Relaxed point defects in SrNb2O4 (Pmm2)

Each is one defect in a periodic cell, named by the atoms that it adds and removes. Nearby atoms may have rearranged, and its site needn't be the most stable one. Unless it was free, the lattice is the bulk crystal's, which may come from another functional.

One Sr vacancy (Nb16O32Sr7, charge -2), loosely relaxed in r2SCAN:
55
Lattice="-5.8768 -6.2784 5.0871 5.8768 -6.2784 5.0871 -5.8768 6.2784 5.0871" pbc="T T T"
O -2.938 -1.81 2.591
O -0.005 -1.848 2.608
O -2.937 1.812 2.589
Sr -2.94 0.001 4.187
Nb -0.003 -3.171 4.259
Nb -2.939 -3.136 4.276
Nb -2.937 3.137 4.275
O -4.394 -4.498 5.122
O -1.482 -4.5 5.12
O 1.473 -4.509 5.115
O 1.457 -1.885 5.12
O -4.423 -1.793 5.121
O -1.453 -1.792 5.12
O -4.423 1.794 5.119
O -4.396 4.497 5.12
Sr -6.098 0.001 5.967
Sr -5.811 -6.278 6.192
Sr -0.064 -6.278 6.191
Nb -7.358 -3.16 6.815
Nb 1.481 -3.161 6.816
Nb -4.402 -3.132 6.83
Nb -1.478 -3.134 6.829
Nb -4.399 3.132 6.827
Nb -7.36 3.159 6.818
O -2.94 -8.152 7.643
O -2.939 -4.405 7.643
O -8.814 -1.844 7.646
O 0.019 -1.814 7.649
O -8.814 1.843 7.649
O 0.004 -8.125 7.698
O -5.882 -4.433 7.696
O 0.005 -4.432 7.696
O -5.9 -1.812 7.651
O -2.938 -1.833 7.657
O -5.898 1.813 7.65
O -2.937 1.833 7.657
Sr -8.818 -0.001 9.176
Sr -2.941 0 9.187
Nb -2.937 -9.393 9.346
Nb -0.001 -9.449 9.349
Nb -2.939 -3.164 9.346
Nb -5.872 -3.107 9.345
Nb -0.003 -3.108 9.346
O -1.472 -10.789 10.201
O -1.459 -8.159 10.209
O -7.326 -4.484 10.205
O -4.416 -4.396 10.209
O -1.458 -4.395 10.209
O -7.357 -1.781 10.209
O -4.403 -1.768 10.205
O -1.474 -1.769 10.205
Sr -5.651 -6.278 11.056
Nb -7.355 -3.146 11.917
Nb -4.395 -3.118 11.904
O -5.855 -4.464 12.738

One Nb vacancy (Nb15O32Sr8, charge +1), loosely relaxed in r2SCAN:
55
Lattice="-5.8768 -6.2784 5.0871 5.8768 -6.2784 5.0871 -5.8768 6.2784 5.0871" pbc="T T T"
O 0.016 -1.859 2.597
O -2.936 1.852 2.571
Sr -2.941 -0.017 4.037
Nb -2.937 -3.141 4.153
Nb 0.029 -3.141 4.262
Nb 2.94 -3.141 4.322
Nb -2.937 3.138 4.275
O -4.401 -4.459 5.039
O -1.47 -4.459 5.036
O -4.402 -1.824 5.038
O -1.472 -1.824 5.038
O -4.373 1.811 5.13
O -4.374 4.464 5.13
O 1.465 -4.481 5.158
O 1.464 -1.801 5.157
Sr -5.811 -6.257 6.15
Sr -0.063 -6.257 6.149
Sr -5.812 -0.025 6.149
Sr -0.064 -0.025 6.15
Nb -4.323 -3.142 6.713
Nb -1.552 -3.142 6.712
Nb -7.32 -3.141 6.85
Nb 1.446 -3.141 6.849
Nb -7.257 3.137 6.776
Nb -4.358 3.137 6.86
O -2.937 -4.476 7.388
O -2.938 -1.806 7.387
O 2.94 -8.143 7.518
O -2.938 -8.098 7.722
O -0.015 -8.138 7.685
O -5.77 -4.403 7.721
O -0.104 -4.403 7.72
O -8.813 -1.856 7.658
O -5.77 -1.88 7.72
O -0.105 -1.88 7.719
O -2.937 1.816 7.721
O -5.86 1.855 7.684
Sr -8.818 0.013 9.124
Sr -2.94 -6.019 9.215
Sr -2.94 -0.263 9.214
Nb -0.026 -9.42 9.35
Nb -5.907 -3.141 9.427
Nb 0.032 -3.141 9.429
O -1.461 -10.76 10.245
O -1.462 -8.08 10.246
O -7.377 -4.468 10.218
O -7.378 -1.814 10.221
O -4.571 -4.48 10.278
O -1.305 -4.479 10.275
O -4.57 -1.803 10.277
O -1.306 -1.802 10.278
Nb -7.395 -3.141 11.948
Nb -4.493 -3.141 11.865
O -2.935 -4.418 12.604
O -5.892 -4.423 12.772

One Nb vacancy (Nb15O32Sr8, charge -1, atomic moments summing to 1.7 μB), loosely relaxed in r2SCAN:
55
Lattice="-5.8768 -6.2784 5.0871 5.8768 -6.2784 5.0871 -5.8768 6.2784 5.0871" pbc="T T T"
O 0.015 -1.844 2.595
O -2.937 1.839 2.568
Sr -2.94 -0.013 4.072
Nb -2.937 -3.141 4.201
Nb 0.016 -3.141 4.257
Nb 2.941 -3.141 4.297
Nb -2.938 3.138 4.271
O -4.409 -4.473 5.063
O -1.464 -4.473 5.06
O 1.471 -4.488 5.135
O -4.41 -1.809 5.062
O -1.465 -1.81 5.062
O 1.47 -1.795 5.135
O -4.379 1.799 5.122
O -4.38 4.475 5.122
Sr -5.825 -6.267 6.133
Sr -0.049 -6.267 6.133
Sr -5.825 -0.015 6.133
Sr -0.049 -0.015 6.133
Nb -7.337 -3.142 6.831
Nb -4.351 -3.141 6.777
Nb -1.525 -3.141 6.776
Nb 1.462 -3.141 6.83
Nb -7.306 3.137 6.779
Nb -4.374 3.137 6.845
O -2.937 -4.479 7.419
O -2.938 -1.803 7.418
O 2.94 -8.123 7.581
O -2.937 -8.098 7.701
O -0.014 -8.123 7.682
O -5.835 -4.434 7.698
O -0.039 -4.433 7.697
O -8.814 -1.843 7.655
O -5.836 -1.849 7.698
O -0.04 -1.849 7.697
O -5.861 1.84 7.682
O -2.936 1.815 7.701
Sr -2.939 -5.99 9.212
Sr -2.938 -0.292 9.212
Sr -8.817 0.009 9.159
Nb -0.014 -9.42 9.344
Nb -5.873 -3.141 9.391
Nb -0.001 -3.141 9.39
O -1.466 -10.766 10.223
O -1.467 -8.073 10.224
O -7.371 -4.479 10.209
O -7.372 -1.803 10.211
O -4.546 -4.491 10.275
O -1.329 -4.489 10.274
O -4.547 -1.793 10.274
O -1.329 -1.793 10.276
Nb -7.377 -3.142 11.932
Nb -4.447 -3.141 11.865
O -2.936 -4.438 12.668
O -5.89 -4.438 12.769

One Nb vacancy (Nb15O32Sr8, charge -3), loosely relaxed in r2SCAN:
55
Lattice="-5.8768 -6.2784 5.0871 5.8768 -6.2784 5.0871 -5.8768 6.2784 5.0871" pbc="T T T"
O 0.018 -1.823 2.599
O -2.938 1.83 2.567
Sr -2.939 -0.011 4.097
Nb -2.937 -3.141 4.232
Nb 0.006 -3.141 4.249
Nb 2.941 -3.141 4.279
Nb -2.938 3.137 4.274
O -4.417 -4.49 5.076
O -1.456 -4.49 5.073
O 1.477 -4.493 5.12
O -4.418 -1.792 5.075
O -1.457 -1.793 5.074
O 1.476 -1.79 5.119
O -4.381 1.783 5.12
O -4.382 4.491 5.119
Sr -5.838 -6.275 6.12
Sr -0.035 -6.275 6.12
Sr -5.838 -0.007 6.12
Sr -0.036 -0.007 6.121
Nb -7.347 -3.142 6.821
Nb -4.377 -3.141 6.822
Nb -1.5 -3.141 6.822
Nb 1.469 -3.141 6.821
Nb -7.347 3.137 6.784
Nb -4.392 3.137 6.833
O -2.937 -4.479 7.439
O -2.938 -1.801 7.437
O 2.939 -8.105 7.627
O -2.935 -8.098 7.687
O -0.016 -8.102 7.685
O -5.883 -4.457 7.682
O 0.007 -4.457 7.683
O -8.815 -1.834 7.654
O -5.884 -1.825 7.683
O 0.007 -1.825 7.683
O -5.858 1.819 7.686
O -2.935 1.816 7.687
Sr -2.937 -5.961 9.208
Sr -2.937 -0.322 9.208
Sr -8.815 0.007 9.184
Nb -0.004 -9.42 9.337
Nb -5.848 -3.141 9.361
Nb -0.026 -3.142 9.36
O -1.471 -10.772 10.207
O -1.472 -8.068 10.209
O -7.37 -4.495 10.204
O -7.371 -1.787 10.207
O -4.527 -4.504 10.269
O -1.349 -4.502 10.269
O -4.527 -1.779 10.268
O -1.349 -1.781 10.27
Nb -7.359 -3.142 11.92
Nb -4.405 -3.142 11.868
O -2.937 -4.456 12.715
O -5.892 -4.459 12.773

One Nb vacancy (Nb15O32Sr8, charge -5), loosely relaxed in r2SCAN:
55
Lattice="-5.8768 -6.2784 5.0871 5.8768 -6.2784 5.0871 -5.8768 6.2784 5.0871" pbc="T T T"
O -2.937 -1.818 2.558
O 0.027 -1.809 2.606
O -2.937 1.83 2.571
Sr -2.943 -0.01 4.102
Nb -2.938 -3.141 4.241
Nb 0.003 -3.142 4.249
Nb 2.94 -3.141 4.281
Nb -2.939 3.137 4.296
O -4.418 -4.507 5.064
O -1.457 -4.508 5.059
O 1.479 -4.501 5.122
O -4.419 -1.775 5.063
O -1.457 -1.775 5.061
O 1.478 -1.782 5.121
O -4.37 1.755 5.137
O -4.372 4.52 5.136
Sr -5.825 -6.276 6.126
Sr -0.049 -6.274 6.122
Sr -5.824 -0.006 6.126
Sr -0.05 -0.008 6.122
Nb -7.345 -3.141 6.822
Nb -4.376 -3.141 6.827
Nb -1.498 -3.141 6.829
Nb 1.468 -3.141 6.821
Nb -7.373 3.137 6.768
Nb -4.398 3.137 6.832
O -2.939 -4.559 7.401
O -2.941 -1.722 7.4
O -8.813 1.815 7.646
O -2.935 -8.102 7.691
O -0.023 -8.09 7.69
O -5.897 -4.46 7.675
O 0.023 -4.461 7.675
O -8.814 -1.834 7.658
O -5.898 -1.823 7.675
O 0.023 -1.821 7.675
O -5.848 1.805 7.694
O -2.934 1.819 7.69
Sr -2.937 -5.963 9.202
Sr -2.937 -0.32 9.201
Sr -8.82 0.006 9.188
Nb 0 -9.42 9.336
Nb -5.833 -3.141 9.355
Nb -0.044 -3.142 9.353
O -1.473 -10.778 10.208
O -1.474 -8.062 10.21
O -7.38 -4.526 10.219
O -7.381 -1.756 10.221
O -4.534 -4.572 10.269
O -1.343 -4.574 10.27
O -4.534 -1.71 10.267
O -1.344 -1.708 10.272
Nb -7.352 -3.141 11.917
Nb -4.375 -3.14 11.853
O -5.899 -4.471 12.777

One Nb vacancy (Nb15O32Sr8, charge -2, atomic moments summing to 0.8 μB), loosely relaxed in r2SCAN:
55
Lattice="-5.8768 -6.2784 5.0871 5.8768 -6.2784 5.0871 -5.8768 6.2784 5.0871" pbc="T T T"
O 0.011 -1.841 2.59
O -2.941 1.835 2.567
Sr -2.939 -0.012 4.08
Nb -2.939 -3.141 4.216
Nb 0.01 -3.141 4.251
Nb 2.94 -3.142 4.288
Nb -2.938 3.138 4.273
O -4.41 -4.483 5.068
O -1.464 -4.483 5.064
O 1.47 -4.489 5.127
O -4.411 -1.799 5.067
O -1.465 -1.799 5.065
O 1.469 -1.793 5.127
O -4.38 1.793 5.122
O -4.381 4.481 5.122
Sr -5.824 -6.266 6.128
Sr -0.044 -6.27 6.128
Sr -5.824 -0.016 6.128
Sr -0.045 -0.012 6.128
Nb -7.346 -3.142 6.824
Nb -4.358 -3.141 6.806
Nb -1.526 -3.141 6.793
Nb 1.464 -3.141 6.824
Nb -7.332 3.137 6.772
Nb -4.382 3.137 6.839
O -2.931 -4.483 7.44
O -2.932 -1.798 7.439
O 2.941 -8.114 7.603
O -2.937 -8.098 7.694
O -0.012 -8.115 7.679
O -5.863 -4.443 7.691
O -0.02 -4.439 7.695
O -8.818 -1.839 7.654
O -5.865 -1.84 7.691
O -0.021 -1.843 7.695
O -5.865 1.836 7.677
O -2.937 1.815 7.694
Sr -2.935 -5.985 9.217
Sr -2.935 -0.298 9.217
Sr -8.816 0.008 9.167
Nb -0.008 -9.42 9.338
Nb -5.858 -3.141 9.377
Nb -0.015 -3.141 9.383
O -1.467 -10.767 10.213
O -1.468 -8.073 10.215
O -7.372 -4.49 10.206
O -7.373 -1.793 10.209
O -4.533 -4.507 10.274
O -1.329 -4.519 10.276
O -4.533 -1.776 10.273
O -1.33 -1.764 10.278
Nb -7.37 -3.142 11.925
Nb -4.422 -3.141 11.858
O -2.935 -4.447 12.69
O -5.888 -4.446 12.766

One Nb vacancy (Nb15O32Sr8, charge -4, atomic moments summing to 0.9 μB), loosely relaxed in r2SCAN:
55
Lattice="-5.8768 -6.2784 5.0871 5.8768 -6.2784 5.0871 -5.8768 6.2784 5.0871" pbc="T T T"
O -2.937 -1.823 2.55
O 0.022 -1.817 2.601
O -2.937 1.829 2.57
Sr -2.94 -0.011 4.102
Nb -2.937 -3.141 4.238
Nb 0.004 -3.142 4.248
Nb 2.941 -3.141 4.279
Nb -2.939 3.137 4.284
O -4.418 -4.497 5.071
O -1.455 -4.497 5.068
O 1.477 -4.495 5.12
O -4.419 -1.785 5.07
O -1.456 -1.786 5.069
O 1.476 -1.788 5.12
O -4.376 1.77 5.127
O -4.377 4.504 5.127
Sr -5.832 -6.276 6.121
Sr -0.041 -6.275 6.12
Sr -5.832 -0.006 6.121
Sr -0.041 -0.007 6.12
Nb -7.349 -3.142 6.821
Nb -4.378 -3.141 6.828
Nb -1.5 -3.141 6.829
Nb 1.472 -3.141 6.82
Nb -7.36 3.137 6.776
Nb -4.395 3.137 6.832
O -2.938 -4.52 7.423
O -2.939 -1.76 7.421
O -8.813 1.819 7.638
O -2.935 -8.1 7.688
O -0.018 -8.097 7.687
O -5.893 -4.459 7.677
O 0.018 -4.458 7.678
O -8.815 -1.833 7.657
O -5.895 -1.824 7.677
O 0.017 -1.824 7.678
O -5.854 1.812 7.689
O -2.934 1.817 7.687
Sr -2.937 -5.961 9.207
Sr -2.937 -0.321 9.207
Sr -8.817 0.007 9.189
Nb -0.002 -9.42 9.336
Nb -5.839 -3.141 9.355
Nb -0.037 -3.141 9.355
O -1.471 -10.774 10.207
O -1.473 -8.066 10.209
O -7.374 -4.509 10.211
O -7.376 -1.773 10.214
O -4.529 -4.539 10.269
O -1.348 -4.537 10.269
O -4.529 -1.745 10.268
O -1.349 -1.746 10.271
Nb -7.355 -3.142 11.918
Nb -4.39 -3.141 11.861
O -5.894 -4.465 12.775

One O vacancy (Nb16O31Sr8, charge -2), loosely relaxed in r2SCAN:
55
Lattice="-5.8768 -6.2784 5.0871 5.8768 -6.2784 5.0871 -5.8768 6.2784 5.0871" pbc="T T T"
O -2.938 -1.827 2.569
O 0.015 -1.826 2.597
O -2.937 1.828 2.564
Sr -2.939 -0.009 4.109
Nb -2.939 -3.143 4.262
Nb 0.002 -3.137 4.264
Nb -2.932 3.125 4.264
O -4.415 -4.502 5.069
O -1.46 -4.502 5.072
O 1.477 -4.48 5.112
O -4.404 -1.789 5.115
O -1.475 -1.793 5.124
O 1.478 -1.78 5.113
O -4.409 1.781 5.118
O -4.4 4.464 5.116
Sr -5.86 -6.282 6.102
Sr -0.008 -6.282 6.11
Sr -5.897 -0.019 6.122
Nb -4.347 -3.197 6.803
Nb -1.529 -3.204 6.817
Nb -7.341 -3.142 6.818
Nb 1.467 -3.141 6.82
Nb -7.349 3.143 6.828
Nb -4.4 3.127 6.821
O -2.935 -8.119 7.637
O -0.016 -8.104 7.684
O -5.857 -4.479 7.675
O -0.016 -4.477 7.682
O -2.938 -1.851 7.662
O -8.814 -1.845 7.664
O -5.862 -1.837 7.7
O -0.013 -1.839 7.7
O -8.814 1.827 7.652
O -5.87 1.821 7.686
O -2.936 1.822 7.657
Sr -2.94 -6.168 9.052
Sr -8.813 -0.006 9.212
Sr -2.944 -0.013 9.199
Nb -0.002 -9.415 9.346
Nb -5.83 -3.151 9.344
Nb -0.032 -3.148 9.349
Nb -2.938 -9.402 9.355
Nb -2.934 -3.095 9.41
O -1.475 -10.763 10.196
O -1.476 -8.058 10.202
O -7.332 -4.5 10.202
O -4.384 -4.499 10.232
O -1.48 -4.496 10.229
O -7.344 -1.814 10.202
O -4.443 -1.753 10.233
O -1.429 -1.753 10.231
Sr -5.852 -6.296 11.211
Nb -7.349 -3.152 11.907
Nb -4.404 -3.136 11.916
O -5.882 -4.459 12.773

One O vacancy (Nb16O31Sr8, charge -1, atomic moments summing to 0.8 μB), loosely relaxed in r2SCAN:
55
Lattice="-5.8768 -6.2784 5.0871 5.8768 -6.2784 5.0871 -5.8768 6.2784 5.0871" pbc="T T T"
Sr 0.004 -0.005 1.013
O -2.937 -1.834 2.571
O 0.01 -1.828 2.594
O -2.936 1.833 2.563
Sr -2.939 -0.007 4.109
Nb -2.937 -3.146 4.272
Nb 0.004 -3.136 4.264
Nb -2.935 3.126 4.269
O -4.412 -4.495 5.088
O -1.461 -4.496 5.088
O 1.48 -4.477 5.112
O -4.4 -1.796 5.121
O -1.475 -1.798 5.124
O 1.479 -1.782 5.114
O -4.405 1.782 5.12
O -4.401 4.466 5.115
Sr 0.001 -6.285 6.102
Sr -5.887 -0.015 6.127
Nb -4.366 -3.178 6.812
Nb -1.509 -3.181 6.817
Nb -7.345 -3.14 6.818
Nb 1.471 -3.14 6.819
Nb -7.351 3.141 6.829
Nb -4.401 3.132 6.82
O -2.936 -8.115 7.641
O -0.01 -8.107 7.681
O -5.86 -4.469 7.67
O -0.013 -4.469 7.674
O -2.937 -1.859 7.664
O -8.813 -1.847 7.661
O -5.866 -1.843 7.693
O -0.008 -1.844 7.693
O -8.813 1.833 7.657
O -5.87 1.828 7.684
O -2.936 1.835 7.658
Sr -2.939 -6.198 9.08
Sr -8.815 -0.004 9.206
Sr -2.941 -0.011 9.185
Nb -5.856 -3.155 9.342
Nb -0.014 -3.154 9.345
Nb -2.937 -9.403 9.358
Nb -0.002 -9.413 9.35
Nb -2.935 -3.114 9.407
O -1.476 -10.758 10.198
O -1.477 -8.059 10.204
O -7.341 -4.497 10.205
O -4.395 -4.495 10.222
O -1.473 -4.495 10.221
O -7.347 -1.812 10.202
O -4.438 -1.775 10.217
O -1.435 -1.775 10.217
Sr -5.861 -6.293 11.214
Nb -7.35 -3.147 11.906
Nb -4.4 -3.138 11.915
O -5.88 -4.45 12.771

One interstitial Nb atom (Nb17O32Sr8, charge +1, atomic moments summing to 1.7 μB), loosely relaxed in r2SCAN:
57
Lattice="-5.8768 -6.2784 5.0871 5.8768 -6.2784 5.0871 -5.8768 6.2784 5.0871" pbc="T T T"
Sr -0.151 -0.001 1.036
O -2.979 -1.885 2.585
O -0.073 -1.885 2.606
O -2.979 1.883 2.585
Sr -2.823 -0.001 4.058
Nb -2.98 -3.213 4.275
Nb -0.047 -3.182 4.268
Nb 2.896 -3.124 4.279
O 1.452 -4.471 5.118
O -1.513 -1.856 5.122
O -4.392 -1.844 5.09
O 1.401 -1.816 5.119
O -4.391 1.842 5.091
O -1.535 -4.572 5.176
O -4.407 -4.533 5.195
O -4.408 4.53 5.195
Sr -5.753 -0.001 5.831
Nb -2.993 -6.28 6.243
Sr -0.034 -0.001 6.175
Sr 0.171 -6.28 6.299
Nb -1.507 -3.162 6.834
Nb -7.401 -3.113 6.816
Nb -4.454 -3.134 6.827
Nb 1.432 -3.12 6.827
Nb -7.401 3.11 6.816
Nb -4.452 3.13 6.828
O -2.995 -8.046 7.623
O -2.995 -4.513 7.624
O -0.012 -8.148 7.729
O -5.95 -4.398 7.694
O -0.011 -4.412 7.73
O -2.969 -1.87 7.653
O -0.065 -1.84 7.681
O -5.922 -1.748 7.654
O -5.921 1.745 7.655
O -2.968 1.866 7.654
Sr -7.61 -0.001 8.448
Sr -2.979 -0.002 9.149
Sr -3.026 -6.28 9.349
Nb -0.027 -9.455 9.362
Nb -2.981 -3.157 9.366
Nb -8.857 -3.067 9.363
Nb -5.924 -3.099 9.354
Nb -0.027 -3.104 9.362
O -1.533 -10.737 10.198
O -1.493 -8.073 10.199
O -4.476 -4.465 10.207
O -1.492 -4.487 10.198
O -7.388 -4.425 10.207
O -4.426 -1.81 10.205
O -1.534 -1.823 10.199
O -7.412 -1.709 10.264
Nb -4.443 -3.161 11.914
Nb -7.384 -3.12 11.921
O -3.009 -8.083 12.714
O -3.007 -4.476 12.714
O -5.94 -4.441 12.768

One interstitial Nb atom (Nb17O32Sr8, charge +3, atomic moments summing to 1.7 μB), loosely relaxed in r2SCAN:
57
Lattice="-5.8768 -6.2784 5.0871 5.8768 -6.2784 5.0871 -5.8768 6.2784 5.0871" pbc="T T T"
Sr -0.222 0.001 0.538
O 0.064 -1.611 2.559
Sr -2.924 0 3.935
Nb -2.929 -3.165 4.224
Nb 0.002 -3.071 4.228
O -4.421 -4.496 5.025
O -4.422 4.497 5.026
O -1.417 -4.467 5.067
O 1.484 -4.383 5.055
O -4.363 -1.858 5.084
O -1.524 -1.827 5.098
O 1.425 -1.677 5.096
O -4.362 1.858 5.084
Sr 0.066 -6.278 6.122
Sr -5.597 0.001 6.101
Sr -0.274 0 6.148
Nb -7.331 -3.166 6.781
Nb -4.394 -3.241 6.769
Nb -1.474 -3.205 6.79
Nb 1.472 -3.092 6.783
Nb -7.331 3.166 6.782
Nb -4.394 3.241 6.769
O 2.927 -8.166 7.589
O 0.047 -8.128 7.625
O -2.959 -7.885 7.645
O -5.814 -4.666 7.646
O -2.956 -4.671 7.643
O 0.048 -4.428 7.625
O 2.928 -4.391 7.589
O -2.953 -1.966 7.634
O -5.825 -1.925 7.636
O -8.776 -1.786 7.631
O -8.776 1.786 7.631
O -5.824 1.925 7.637
O -2.953 1.966 7.634
O -0.046 -1.857 7.654
Nb -4.215 -6.277 8.012
Sr -3.116 0 9.049
Nb 0.004 -9.396 9.3
Nb -2.935 -9.292 9.332
Nb -2.935 -3.264 9.332
Nb -5.875 -3.207 9.315
Nb 0.004 -3.16 9.301
Nb -8.807 -3.112 9.311
Sr -8.75 0 9.374
O -1.544 -10.686 10.105
O -4.393 -1.894 10.142
O -1.544 -1.871 10.107
O -1.389 -8.053 10.226
O -4.451 -4.601 10.181
O -7.399 -4.451 10.183
O -1.388 -4.503 10.225
O -7.295 -1.811 10.156
Sr -2.856 -6.278 10.999
Nb -4.405 -3.186 11.869
Nb -7.351 -3.074 11.877
O -5.922 -4.422 12.742

One interstitial Nb atom (Nb17O32Sr8, charge +5), loosely relaxed in r2SCAN:
57
Lattice="-5.8768 -6.2784 5.0871 5.8768 -6.2784 5.0871 -5.8768 6.2784 5.0871" pbc="T T T"
Sr -0.175 0.053 0.624
O 0.032 -1.472 2.636
Sr -2.996 0.052 4.086
Nb -2.969 -3.083 4.288
Nb -0.037 -2.949 4.284
O -4.433 -4.441 5.07
O -1.451 -4.396 5.082
O 1.47 -4.261 5.067
O -4.438 4.544 5.06
O -4.43 -1.805 5.191
O -1.56 -1.763 5.2
O -4.429 1.914 5.188
Sr 0.174 -6.228 5.809
Sr -0.183 0.048 6.354
Sr -5.826 0.052 6.445
Nb -7.378 -3.155 6.842
Nb -4.424 -3.245 6.84
Nb -1.518 -3.185 6.832
Nb 1.454 -3.038 6.845
Nb -7.385 3.256 6.839
Nb -4.424 3.353 6.834
O 2.876 -8.088 7.638
O 0.025 -8.009 7.627
O 0.024 -4.446 7.624
O 2.878 -4.367 7.64
O -3.063 -7.725 7.743
O -5.845 -4.706 7.71
O -3.051 -4.72 7.717
O -5.86 -1.969 7.724
O -2.995 -1.988 7.711
O -0.084 -1.867 7.72
O -8.799 -1.838 7.678
O -8.8 1.939 7.679
O -5.858 2.072 7.72
O -2.996 2.089 7.708
Nb -4.484 -6.228 8.572
Sr -1.303 -6.227 8.651
Sr -2.976 0.053 9.039
Sr -8.805 0.051 9.161
Nb -0.018 -9.333 9.371
Nb -2.973 -9.177 9.39
Nb -2.972 -3.281 9.392
Nb -5.915 -3.23 9.375
Nb -8.844 -3.089 9.375
Nb -0.018 -3.12 9.373
O -1.567 -10.618 10.148
O -4.48 -4.703 10.137
O -1.568 -1.837 10.146
O -4.479 -7.759 10.166
O -4.406 -1.916 10.153
O -7.329 -1.778 10.17
O -1.412 -8.011 10.319
O -7.439 -4.415 10.284
O -1.407 -4.446 10.311
Nb -4.424 -3.139 11.929
Nb -7.386 -2.994 11.921
O -5.956 -4.315 12.81

One interstitial Nb atom (Nb17O32Sr8, charge -1), loosely relaxed in r2SCAN:
57
Lattice="-5.8768 -6.2784 5.0871 5.8768 -6.2784 5.0871 -5.8768 6.2784 5.0871" pbc="T T T"
O -2.915 -1.826 2.535
O 0.048 -1.841 2.553
O -0.958 0.796 2.636
Sr -2.783 0.077 3.976
Nb -2.894 -3.076 4.249
Nb 0.023 -3.095 4.252
O -4.384 -1.741 5.022
O -4.341 -4.402 5.073
O -1.448 -4.428 5.128
O 1.474 -4.436 5.133
O 1.502 -1.755 5.097
O -1.444 -1.748 5.136
O -4.351 1.848 5.097
O -4.392 4.506 5.103
Sr -5.838 -6.294 5.846
Sr -5.755 0.076 6.04
Sr 0.041 -6.215 6.17
Nb -7.344 -3.195 6.847
Nb -1.49 -3.097 6.833
Nb -4.376 -3.035 6.763
Nb 1.452 -3.048 6.816
Nb -7.305 3.167 6.83
Nb -4.371 3.158 6.822
O -5.858 -1.682 7.548
O -8.806 -1.769 7.626
O -2.912 1.85 7.641
O -2.934 -8.112 7.69
O 0.019 -8.068 7.704
O -3.033 -4.453 7.736
O -0.018 -4.39 7.686
O 2.792 -4.313 7.654
O -2.923 -1.807 7.716
O -0.031 -1.774 7.703
O -5.841 1.845 7.684
O -8.754 1.891 7.675
Nb -5.216 -4.846 8.528
Sr -2.616 -6.34 9.223
Sr -2.934 0.037 9.204
Sr -8.782 0.069 9.16
Nb 0.032 -9.397 9.338
Nb -5.976 -2.714 9.344
Nb -2.921 -9.407 9.365
Nb -2.918 -3.134 9.421
Nb 0.023 -3.099 9.353
Nb -8.822 -3.045 9.354
O -1.46 -10.749 10.161
O -1.379 -4.433 10.211
O -7.282 -4.303 10.181
O -1.458 -1.788 10.207
O -4.309 -1.679 10.249
O -1.415 -8.122 10.253
O -4.019 -4.792 10.383
O -7.517 -1.6 10.37
Sr -5.842 -6.253 11.262
Nb -7.335 -3.077 11.928
Nb -4.368 -3.141 11.884
O -5.849 -4.414 12.764

One interstitial Nb atom (Nb17O32Sr8, charge -3), loosely relaxed in r2SCAN:
57
Lattice="-5.8768 -6.2784 5.0871 5.8768 -6.2784 5.0871 -5.8768 6.2784 5.0871" pbc="T T T"
O -2.915 -1.806 2.529
O 0.053 -1.83 2.552
O -0.981 0.753 2.616
Sr -2.785 0.083 3.99
Nb -2.893 -3.064 4.238
Nb 0.019 -3.089 4.252
O -4.385 -1.69 5.005
O -4.331 -4.417 5.054
O -1.45 -4.436 5.13
O 1.472 -4.435 5.134
O -1.443 -1.728 5.139
O 1.501 -1.744 5.102
O -4.35 1.849 5.1
O -4.385 4.51 5.1
Sr -5.832 -6.28 5.806
Sr -5.757 0.064 6.041
Sr 0.044 -6.213 6.162
Nb -7.306 -3.213 6.845
Nb -4.376 -3.071 6.752
Nb -1.506 -3.103 6.83
Nb 1.446 -3.049 6.813
Nb -7.304 3.174 6.828
Nb -4.368 3.162 6.823
O -8.797 -1.768 7.629
O -5.851 -1.685 7.574
O -2.915 1.843 7.644
O -2.938 -8.096 7.696
O 0.015 -8.051 7.704
O -0.024 -4.398 7.69
O 2.778 -4.324 7.652
O -2.933 -1.809 7.721
O -0.036 -1.759 7.709
O -5.841 1.838 7.689
O -8.75 1.886 7.671
O -3.024 -4.486 7.762
Nb -5.207 -4.872 8.456
Sr -2.637 -6.332 9.249
Sr -2.939 0.035 9.207
Sr -8.764 0.07 9.156
Nb 0.038 -9.385 9.328
Nb 0.021 -3.096 9.346
Nb -8.804 -3.044 9.348
Nb -2.922 -9.404 9.364
Nb -2.94 -3.139 9.436
Nb -5.949 -2.742 9.371
O -1.457 -10.758 10.152
O -1.376 -4.437 10.218
O -7.305 -4.313 10.209
O -1.461 -1.781 10.209
O -1.417 -8.108 10.257
O -4.308 -1.656 10.262
O -4.033 -4.798 10.399
O -7.512 -1.59 10.378
Sr -5.841 -6.246 11.241
Nb -7.337 -3.072 11.936
Nb -4.368 -3.137 11.881
O -5.846 -4.425 12.772
